Relaxed point defects in MgCdGe2As4 (I-4)

Each is one defect in a periodic cell, named by the atoms that it adds and removes. Nearby atoms may have rearranged, and its site needn't be the most stable one. Unless it was free, the lattice is the bulk crystal's, which may come from another functional.

One interstitial Ag atom (AgAs24Cd6Ge12Mg6, charge -1), relaxed in r2SCAN+rVV10:
49
Lattice="2.9747 -8.9241 -5.571 2.9747 8.9241 -5.571 8.9241 -2.9747 5.571" pbc="T T T"
Cd 6.036 -2.908 -8.149
As 4.366 -4.799 -6.958
As 4.531 1.29 -6.997
As 7.565 -1.294 -6.837
Ge 5.965 -5.991 -5.586
Ge 5.981 0.011 -5.552
Mg 8.965 -2.985 -5.495
Ge 11.844 -0.09 -5.49
Mg 3.053 8.749 -5.414
As 4.491 4.464 -4.32
As 4.63 -7.465 -4.179
As 7.307 -4.496 -4.194
As 13.187 -4.541 -4.182
As 4.648 -1.555 -4.243
As 7.271 1.558 -4.185
As 10.502 -1.491 -4.039
Cd 9.017 -6.036 -2.875
Cd 3.044 0.026 -2.864
Ge 5.869 3.079 -2.879
Ge 5.984 -8.911 -2.787
Cd 2.98 -5.904 -2.846
Ge 5.982 -3.007 -2.801
Ge 11.945 -3.011 -2.797
Cd 8.856 0.062 -2.668
As 7.28 4.626 -1.699
As 1.501 -1.617 -1.462
As 7.493 -7.621 -1.375
As 10.468 -4.353 -1.412
As 4.491 -4.319 -1.377
As 4.525 1.668 -1.411
As 7.415 -1.69 -1.331
As 10.351 1.768 -1.335
As 10.268 -10.608 -1.033
Mg 11.878 -0.109 -0.221
Ge 8.611 3.204 -0.181
Mg 11.93 -6.008 -0.064
Ge 2.949 -2.963 -0.069
Mg 5.976 -5.98 -0.033
Ge 8.991 -3.018 -0.033
Mg 6.029 0.084 -0.037
As 4.268 -1.344 1.21
As 10.237 -7.414 1.333
As 7.602 -4.479 1.32
As 7.719 1.413 1.335
As 10.248 -1.488 1.377
Ag 10.387 1.429 1.436
Cd 5.985 -2.798 2.541
Ge 8.906 -5.952 2.76
Ge 8.612 -0.324 2.945

One interstitial Ag atom (AgAs24Cd6Ge12Mg6, atomic moments summing to 0.5 μB), relaxed in r2SCAN+rVV10:
49
Lattice="2.9747 -8.9241 -5.571 2.9747 8.9241 -5.571 8.9241 -2.9747 5.571" pbc="T T T"
Cd 6.082 -2.861 -8.206
As 4.531 1.275 -7.019
As 4.415 -4.714 -6.948
As 7.566 -1.277 -6.845
Ge 5.972 -5.982 -5.58
Mg 2.991 -3.007 -5.604
Ge 5.97 0.005 -5.554
Mg 8.932 -2.98 -5.484
Ge 11.852 -0.058 -5.515
Mg 3.018 8.826 -5.492
As 4.518 4.442 -4.299
As 4.628 -7.468 -4.201
As 7.294 -4.488 -4.179
As 13.191 -4.494 -4.206
As 4.639 -1.542 -4.228
As 7.27 1.547 -4.196
As 10.522 -1.497 -4.089
Ge 5.873 3.023 -2.86
Ge 5.986 -8.908 -2.798
Cd 8.991 -6.003 -2.822
Cd 2.995 -5.916 -2.843
Ge 5.959 -3.007 -2.797
Ge 11.913 -3.006 -2.794
Cd 3.015 0.002 -2.837
Cd 8.847 0.023 -2.719
As 7.277 4.5 -1.567
As 7.47 -7.61 -1.372
As 4.476 -4.315 -1.374
As 10.453 -4.335 -1.384
As 1.476 -1.632 -1.436
As 4.499 1.648 -1.404
As 10.371 1.705 -1.374
As 7.404 -1.689 -1.348
As 10.317 -10.461 -1.181
Mg 11.916 -0.127 -0.205
Ge 2.943 -2.969 -0.055
Ge 8.726 3.123 -0.148
Mg 5.959 -5.972 -0.037
Ge 8.946 -3.012 -0.019
Mg 5.97 0.02 -0.041
As 10.245 -7.424 1.341
As 7.586 -4.497 1.339
As 4.275 -1.418 1.279
As 7.635 1.426 1.324
As 10.255 -1.488 1.362
Ag 10.429 1.48 1.406
Cd 5.945 -2.905 2.641
Ge 8.917 -5.957 2.753
Ge 8.756 -0.197 2.888

One interstitial Ag atom (AgAs48Cd12Ge24Mg12, charge +1), relaxed in r2SCAN+rVV10:
97
Lattice="-8.9241 -8.9241 -5.571 -8.9241 8.9241 5.571 -5.9494 5.9494 -11.1421" pbc="T T T"
As -13.197 -1.521 -15.367
Cd -14.951 -0.122 -14.019
As -13.456 1.649 -12.628
As -13.359 -4.294 -12.521
As -19.31 1.645 -12.519
Mg -11.905 -0.013 -11.177
Ge -8.823 2.948 -11.165
Ge -14.966 3.006 -11.158
Ge -14.865 -2.975 -11.144
Ge -20.817 2.975 -11.15
Ag -11.893 2.977 -11.001
As -10.264 -4.479 -9.77
As -13.543 -1.452 -9.784
As -10.158 1.415 -9.762
As -16.226 1.465 -9.77
As -19.492 4.48 -9.777
As -13.631 4.537 -9.756
As -7.567 4.495 -9.779
As -16.206 7.426 -9.786
As -10.254 7.411 -9.784
Cd -11.908 -2.97 -8.371
Ge -14.874 0.007 -8.369
Cd -17.851 2.99 -8.351
Cd -5.931 2.98 -8.364
Ge -20.808 5.948 -8.359
Ge -8.926 5.943 -8.373
Cd -17.846 8.928 -8.37
Cd -11.888 8.935 -8.376
Ge -8.873 -0.056 -8.29
Ge -14.911 6.02 -8.291
Cd -11.896 2.971 -8.215
As -16.334 -1.32 -6.954
As -19.346 7.286 -6.957
As -16.282 10.534 -6.978
As -10.349 -7.249 -6.915
As -10.401 -1.349 -6.929
As -13.425 1.311 -6.921
As -7.436 1.342 -6.938
As -16.349 4.633 -6.922
As -10.367 4.634 -6.919
As -13.38 7.305 -6.932
As -7.482 7.259 -6.928
Mg -14.871 -2.975 -5.599
Mg -8.923 -2.992 -5.575
Ge -17.841 0.006 -5.582
Ge -11.895 -0.007 -5.56
Ge -5.928 0.012 -5.587
Mg -20.817 2.987 -5.586
Mg -14.878 2.983 -5.563
Mg -8.907 2.972 -5.56
Ge -17.863 5.955 -5.559
Ge -11.894 5.957 -5.558
Mg -8.936 8.925 -5.573
Mg -14.85 8.922 -5.547
As -10.581 -4.436 -4.202
As -13.242 -1.516 -4.22
As -7.291 -1.478 -4.243
As -16.525 1.511 -4.203
As -10.568 1.513 -4.213
As -4.624 1.53 -4.214
As -13.221 4.44 -4.207
As -7.272 4.453 -4.2
As -16.508 7.448 -4.2
As -10.566 7.462 -4.194
As -13.215 10.4 -4.199
Ge -5.944 -2.972 -2.905
Cd -2.874 0.125 -2.868
Ge -11.919 -2.968 -2.796
Cd -14.871 0.001 -2.803
Cd -8.926 0.012 -2.797
Ge -17.835 2.996 -2.794
Ge -11.889 2.978 -2.794
Ge -5.95 2.984 -2.787
Cd -14.849 5.953 -2.789
Cd -8.92 5.957 -2.786
Ge -11.886 8.937 -2.785
As -4.383 -1.643 -1.491
As -10.475 -1.609 -1.409
As -13.358 1.642 -1.395
As -7.413 1.645 -1.385
As -16.368 4.319 -1.386
As -10.42 4.3 -1.385
As -4.48 4.306 -1.387
As -13.35 7.605 -1.378
As -10.425 10.263 -1.372
Mg -17.821 -0.01 -0.019
Mg -11.916 0.013 0.004
Mg -5.936 0.014 -0.034
Ge -14.866 2.97 -0.037
Ge -8.916 2.975 -0.01
Ge -2.981 2.982 -0.008
Mg -11.877 5.955 -0.026
As -13.523 4.465 1.318
As -7.579 4.483 1.343
As -10.237 7.408 1.36
Ge -8.891 5.946 2.768
As -7.441 7.276 4.182
